Relaxed structures: TiAl(101) on Ta2C(01−11) (anti-CdI2 structure)

The metal film is strained to fit the substrate, and the learned potential PET-MAD placed it. DFT then relaxed the substrate's upper half and the film's two nearest planes, with the rest of the film rigid.

The substrate's slab alone (12 C and 24 Ta atoms), relaxed in r2SCAN+rVV10:
36
Lattice="-4.6542 -5.6171 0 4.6542 -5.6171 0 0 0 27.6964" pbc="T T F"
C 0 -8.689 5.5
C -1.551 -3.072 5.5
C 1.552 -3.072 5.5
Ta -3.102 -4.563 5.564
Ta 0 -4.563 5.564
Ta 3.103 -4.563 5.564
Ta -1.551 -7.21 5.847
Ta 1.551 -7.21 5.847
Ta 0 -1.593 5.847
Ta 0 -8.91 7.819
Ta -1.552 -3.292 7.819
Ta 1.551 -3.292 7.819
C -1.551 -7.378 7.987
C 1.551 -7.378 7.987
C 0 -1.761 7.987
Ta -3.103 -5.849 8.175
Ta 0 -5.849 8.175
Ta 3.103 -5.849 8.175
Ta -1.551 -7.621 10.16
Ta 1.551 -7.621 10.16
Ta 0 -2.004 10.16
C -3.103 -6.092 10.347
C 0 -6.092 10.347
C 3.103 -6.092 10.347
Ta 0 -10.178 10.515
Ta -1.551 -4.561 10.515
Ta 1.552 -4.561 10.515
Ta -3.103 -6.261 12.488
Ta 0 -6.261 12.488
Ta 3.103 -6.261 12.488
C 0 -10.399 12.834
Ta -1.552 -8.907 12.77
Ta 1.551 -8.907 12.77
C -1.551 -4.781 12.834
C 1.551 -4.781 12.834
Ta 0 -3.29 12.77

The strained film alone (16 Al and 16 Ti atoms), relaxed in r2SCAN+rVV10:
32
Lattice="-4.6542 -5.6171 0 4.6542 -5.6171 0 0 0 27.6964" pbc="T T F"
Al 0.692 -7.894 14.922
Al -3.962 -5.086 14.922
Al 0.692 -5.086 14.922
Al 0.692 -2.277 14.922
Ti -1.624 -6.49 15.079
Ti 3.03 -6.49 15.079
Ti -1.624 -3.681 15.079
Ti 3.03 -3.681 15.079
Ti 1.469 -9.298 17.337
Al -0.853 -7.894 17.328
Ti -3.185 -6.489 17.337
Ti 1.469 -6.489 17.337
Al -0.853 -5.085 17.328
Al 3.801 -5.085 17.328
Ti 1.469 -3.681 17.337
Al -0.853 -2.277 17.328
Ti -0.116 -9.298 19.658
Al -2.443 -7.894 19.658
Al 2.211 -7.894 19.658
Ti -0.116 -6.49 19.658
Al -2.443 -5.085 19.658
Al 2.211 -5.085 19.658
Ti -0.116 -3.681 19.658
Ti -0.116 -0.872 19.658
Al 0.705 -7.894 21.966
Ti -1.622 -6.49 21.966
Ti 3.032 -6.49 21.966
Al -3.949 -5.085 21.966
Al 0.705 -5.085 21.966
Ti -1.622 -3.681 21.966
Ti 3.032 -3.681 21.966
Al 0.705 -2.277 21.966
